Relaxed structures: Fd-3m ScNi2(111) on I-42d AgAlSe2(110)

7 cells of ScNi2(111) on 3 of AgAlSe2(110), with [1-21] along [1-10]; the film is strained by +0.9% and −3.6% in the plane and +1.1% along its normal. The learned potential PET-MAD placed the film on the substrate, for up to three pairs of terminations. DFT then relaxed up to 6 Å on each side of the interface, with the rest of the substrate held and the rest of the film rigid, and the same atoms of each slab alone.

The interface (27 Ag, 27 Al, 84 Ni, 42 Sc and 54 Se atoms), relaxed in r2SCAN+rVV10:
234
Lattice="5.186 6.6733 0 -15.4736 6.6733 0 0 0 43.2" pbc="T T F"
Se 0.319 2.667 6.761
Se -8.268 9.34 6.761
Se -1.382 9.34 6.761
Se -11.172 5.794 7.433
Se -4.285 5.794 7.433
Se 2.602 5.794 7.433
Ag -0.283 0.434 7.871
Al -4.797 3.531 7.91
Al 2.09 3.531 7.91
Ag -8.87 7.108 7.871
Ag -1.983 7.108 7.871
Al -6.497 10.205 7.91
Ag -7.41 3.204 9.172
Ag -0.524 3.204 9.172
Ag -9.111 9.877 9.172
Se -3.205 2.456 9.298
Se -11.792 9.13 9.298
Se -4.906 9.13 9.298
Al -12.052 6.742 9.418
Al -5.165 6.742 9.418
Al 1.721 6.742 9.418
Se -7.397 5.883 9.643
Se -0.511 5.883 9.643
Se -9.098 12.556 9.643
Se -10.882 5.981 11.388
Se -3.995 5.981 11.388
Se 2.892 5.981 11.388
Ag -4.302 3.347 11.546
Ag 2.584 3.347 11.546
Al -8.601 6.665 11.548
Al -1.714 6.665 11.548
Al 5.172 6.665 11.548
Ag -6.003 10.02 11.546
Se 0.114 2.384 11.662
Se -8.473 9.058 11.662
Se -1.586 9.058 11.662
Se -7.608 5.718 13.496
Se -0.722 5.717 13.496
Se -9.309 12.391 13.496
Al -7.737 3.337 13.65
Al -0.85 3.337 13.65
Ag -12.03 6.673 13.65
Ag -5.144 6.673 13.65
Ag 1.743 6.673 13.65
Al -9.437 10.01 13.65
Se -3.126 2.624 13.804
Se -11.713 9.297 13.804
Se -4.826 9.297 13.804
Se 0.318 2.624 15.609
Se -8.269 9.297 15.609
Se -1.383 9.297 15.609
Ag 0 0 15.763
Al -4.293 3.337 15.763
Al 2.593 3.337 15.763
Ag -8.587 6.673 15.763
Ag -1.7 6.673 15.763
Al -5.994 10.01 15.763
Se -11.052 5.718 15.917
Se -4.165 5.718 15.917
Se 2.722 5.717 15.917
Se -3.315 2.381 17.721
Se -11.902 9.054 17.721
Se -5.015 9.054 17.721
Ag -7.737 3.337 17.875
Ag -0.85 3.337 17.875
Al -12.03 6.673 17.875
Al -5.144 6.673 17.875
Al 1.743 6.673 17.875
Ag -9.437 10.01 17.875
Se -7.419 5.961 18.03
Se -0.533 5.961 18.03
Se -9.12 12.634 18.03
Ag -4.326 3.55 19.849
Se 2.91 5.821 19.787
Se -10.854 5.911 19.81
Se -4.02 6.117 19.913
Al 5.14 6.616 19.963
Al -8.59 6.704 19.987
Al -1.695 6.705 19.996
Ag -6.099 9.945 19.966
Se 0.11 2.32 20.125
Se -1.521 9.093 20.148
Ag -12.859 9.811 20.066
Se -8.567 9.074 20.185
Ag -12.073 7.388 21.552
Se -9.104 12.364 21.777
Se -0.702 5.665 21.911
Se -3.242 2.511 22.018
Al -1.006 3.292 22.001
Al -7.733 3.436 22.048
Se -7.697 5.826 22.026
Ag 1.812 6.485 22.08
Se -4.784 9.352 22.195
Al -9.424 10.014 22.246
Ag -5.255 6.736 22.299
Se -11.794 9.764 22.522
Se -7.933 9.118 23.941
Se 0.238 2.654 24.02
Ag -15.228 6.574 23.957
Se -6.58 3.025 24.13
Se -11.623 6.184 24.074
Al -5.749 10.422 24.1
Al -4.107 3.108 24.174
Se -3.694 5.657 24.186
Ag -8.865 6.097 24.53
Ag -0.79 5.339 24.632
Se 2.72 6.573 24.558
Al -12.543 9.196 24.803
Ni -13.072 6.575 25.948
Ni -3.409 1.719 25.962
Ni -1.224 2.816 26.035
Ni -3.121 4.176 26.036
Ni -7.163 4.612 25.996
Ni 3.196 4.697 25.999
Ni -10.906 7.531 26.006
Ni -4.161 10.327 26
Ni 0.653 1.344 26.11
Ni 1.009 3.696 26.061
Ni -11.158 5.108 26.099
Ni -5.016 5.663 26.073
Ni -2.688 6.528 26.122
Ni -8.697 8.479 26.053
Ni -2.317 8.904 26.133
Ni -6.434 9.321 26.076
Ni 1.259 6.051 26.215
Ni -6.91 6.999 26.186
Ni -0.495 7.487 26.198
Ni -10.595 9.867 26.222
Ni -10.075 12.172 26.218
Sc -5.252 3.189 27.223
Sc 3.626 7.037 27.197
Sc -4.572 7.968 27.225
Sc -8.225 10.818 27.161
Sc -0.91 5.096 27.446
Sc -9.017 6.028 27.373
Sc -12.663 8.897 27.522
Ni -2.616 2.864 27.975
Ni 1.819 4.712 28.049
Ni -6.347 5.653 28.013
Ni -14.334 6.703 28.006
Ni -9.978 8.481 28.035
Ni -5.518 10.438 27.987
Ni -1.911 7.605 28.067
Sc 0.058 2.523 28.485
Sc -3.667 5.407 28.474
Sc -11.735 6.278 28.479
Sc 0.862 7.304 28.489
Sc -7.296 8.243 28.497
Sc -2.806 10.113 28.474
Sc -10.934 11.126 28.52
Ni -0.299 0.129 29.971
Ni -2.134 1.546 29.962
Ni -3.99 2.988 29.966
Ni 2.298 3.458 30.023
Ni -1.772 3.94 29.986
Ni -5.831 4.403 29.997
Ni -9.876 4.872 29.98
Ni 0.457 4.888 30.006
Ni -7.676 5.835 30.001
Ni 2.68 5.845 29.986
Ni -1.388 6.311 30.003
Ni -5.457 6.79 29.982
Ni -9.508 7.255 30.014
Ni -13.557 7.745 30.016
Ni -3.237 7.736 30.019
Ni -11.34 8.693 30.004
Ni -1.009 8.703 30.002
Ni -5.063 9.157 29.973
Ni -9.12 9.648 29.98
Ni -6.905 10.598 29.97
Ni -8.738 12.029 29.971
Sc 0.078 2.501 31.463
Sc -3.602 5.361 31.463
Sc -11.716 6.314 31.463
Sc 0.831 7.267 31.463
Sc -7.282 8.22 31.463
Sc -2.849 10.127 31.463
Sc -10.963 11.081 31.463
Ni -5.346 3.115 31.981
Ni -0.913 5.022 31.981
Ni -9.027 5.975 31.981
Ni 3.52 6.929 31.981
Ni -4.593 7.882 31.981
Ni -12.707 8.835 31.981
Ni -8.274 10.742 31.981
Sc -2.65 2.788 32.441
Sc 1.783 4.695 32.441
Sc -6.33 5.648 32.441
Sc -14.444 6.601 32.441
Sc -1.897 7.555 32.441
Sc -10.011 8.508 32.441
Sc -5.578 10.415 32.441
Ni -0.816 1.349 33.974
Ni 1.409 2.309 33.98
Ni -6.704 3.263 33.98
Ni -0.435 3.743 33.982
Ni -4.496 4.21 33.974
Ni -8.548 4.697 33.982
Ni -2.271 5.169 33.98
Ni 3.998 5.65 33.982
Ni -10.384 6.123 33.98
Ni -0.063 6.116 33.974
Ni -4.115 6.603 33.982
Ni -8.176 7.069 33.974
Ni 2.162 7.076 33.98
Ni -12.229 7.557 33.982
Ni -5.951 8.029 33.98
Ni 0.318 8.51 33.982
Ni -3.743 8.976 33.974
Ni -7.795 9.463 33.982
Ni -11.856 9.93 33.974
Ni -9.631 10.889 33.98
Ni -7.423 11.836 33.974
Sc -2.645 2.789 35.363
Sc 1.788 4.696 35.363
Sc -6.325 5.649 35.363
Sc -14.439 6.602 35.363
Sc -1.892 7.555 35.363
Sc -10.005 8.509 35.363
Sc -5.572 10.415 35.363
Ni 0.048 2.453 35.942
Ni -3.632 5.313 35.942
Ni -11.745 6.266 35.942
Ni 0.801 7.22 35.942
Ni -7.312 8.173 35.942
Ni -2.879 10.08 35.942
Ni -10.992 11.033 35.942
Sc -5.387 3.064 36.477
Sc -0.953 4.97 36.477
Sc -9.067 5.924 36.477
Sc 3.48 6.877 36.477
Sc -4.634 7.83 36.477
Sc -12.747 8.784 36.477
Sc -8.314 10.69 36.477

The strained slab of Fd-3m ScNi2(111) alone (84 Ni and 42 Sc atoms), relaxed in r2SCAN+rVV10:
126
Lattice="5.186 6.6733 0 -15.4736 6.6733 0 0 0 24" pbc="T T F"
Ni 0.582 1.274 6.828
Ni -3.484 1.729 6.81
Ni -1.248 2.693 6.827
Ni 0.949 3.636 6.81
Ni -3.098 4.134 6.828
Ni -7.165 4.589 6.81
Ni 3.185 4.6 6.827
Ni -11.211 5.087 6.828
Ni -4.928 5.553 6.827
Ni 1.335 6.041 6.828
Ni -13.041 6.507 6.827
Ni -2.731 6.496 6.81
Ni -6.778 6.994 6.828
Ni -10.845 7.449 6.81
Ni -0.495 7.46 6.827
Ni -8.608 8.413 6.827
Ni -2.345 8.901 6.828
Ni -6.412 9.356 6.81
Ni -10.458 9.854 6.828
Ni -4.175 10.32 6.827
Ni -10.092 12.216 6.81
Sc -5.317 3.168 7.97
Sc -0.883 5.075 7.97
Sc -8.997 6.028 7.97
Sc 3.55 6.982 7.97
Sc -4.564 7.935 7.97
Sc -12.677 8.888 7.97
Sc -8.244 10.795 7.97
Ni -2.628 2.829 8.711
Ni 1.805 4.735 8.711
Ni -6.309 5.688 8.711
Ni -14.422 6.642 8.711
Ni -1.875 7.595 8.711
Ni -9.989 8.549 8.711
Ni -5.556 10.455 8.711
Sc 0.072 2.506 9.182
Sc -3.608 5.366 9.182
Sc -11.721 6.319 9.182
Sc 0.825 7.272 9.182
Sc -7.288 8.226 9.182
Sc -2.855 10.132 9.182
Sc -10.968 11.086 9.182
Ni -2.15 1.544 10.679
Ni -3.992 2.976 10.679
Ni 2.283 3.451 10.679
Ni -1.774 3.928 10.677
Ni -5.83 4.404 10.679
Ni -9.888 4.881 10.677
Ni 0.442 4.882 10.679
Ni -7.672 5.836 10.679
Ni 2.659 5.835 10.677
Ni -1.397 6.311 10.679
Ni -5.455 6.788 10.677
Ni 4.875 6.789 10.679
Ni -9.511 7.264 10.679
Ni -13.568 7.741 10.677
Ni -3.239 7.742 10.679
Ni -11.352 8.696 10.679
Ni -1.021 8.695 10.677
Ni -5.077 9.171 10.679
Ni -9.135 9.648 10.677
Ni -6.919 10.602 10.679
Ni -8.757 12.031 10.679
Sc 0.069 2.503 12.147
Sc -3.611 5.363 12.147
Sc -11.724 6.317 12.147
Sc 0.822 7.27 12.147
Sc -7.291 8.223 12.147
Sc -2.858 10.13 12.147
Sc -10.971 11.083 12.147
Ni -5.355 3.118 12.664
Ni -0.922 5.025 12.664
Ni -9.035 5.978 12.664
Ni 3.511 6.931 12.664
Ni -4.602 7.885 12.664
Ni -12.715 8.838 12.664
Ni -8.282 10.745 12.664
Sc -2.659 2.791 13.125
Sc 1.774 4.697 13.125
Sc -6.339 5.651 13.125
Sc -14.452 6.604 13.125
Sc -1.906 7.557 13.125
Sc -10.019 8.511 13.125
Sc -5.586 10.417 13.125
Ni -0.824 1.352 14.658
Ni 1.401 2.312 14.664
Ni -6.713 3.265 14.664
Ni -0.444 3.746 14.665
Ni -4.504 4.212 14.658
Ni -8.557 4.699 14.665
Ni -2.28 5.172 14.664
Ni 3.99 5.653 14.665
Ni -10.393 6.125 14.664
Ni -0.071 6.119 14.658
Ni -4.124 6.606 14.665
Ni -8.184 7.072 14.658
Ni 2.154 7.079 14.664
Ni -12.237 7.559 14.665
Ni -5.96 8.032 14.664
Ni 0.309 8.513 14.665
Ni -3.751 8.979 14.658
Ni -7.804 9.466 14.665
Ni -11.865 9.932 14.658
Ni -9.64 10.892 14.664
Ni -7.431 11.839 14.658
Sc -2.654 2.792 16.047
Sc 1.78 4.698 16.047
Sc -6.334 5.652 16.047
Sc -14.447 6.605 16.047
Sc -1.901 7.558 16.047
Sc -10.014 8.511 16.047
Sc -5.581 10.418 16.047
Ni 0.04 2.456 16.625
Ni -3.641 5.316 16.625
Ni -11.754 6.269 16.625
Ni 0.792 7.223 16.625
Ni -7.321 8.176 16.625
Ni -2.888 10.082 16.625
Ni -11.001 11.036 16.625
Sc -5.395 3.066 17.161
Sc -0.962 4.973 17.161
Sc -9.075 5.926 17.161
Sc 3.471 6.88 17.161
Sc -4.642 7.833 17.161
Sc -12.755 8.786 17.161
Sc -8.322 10.693 17.161
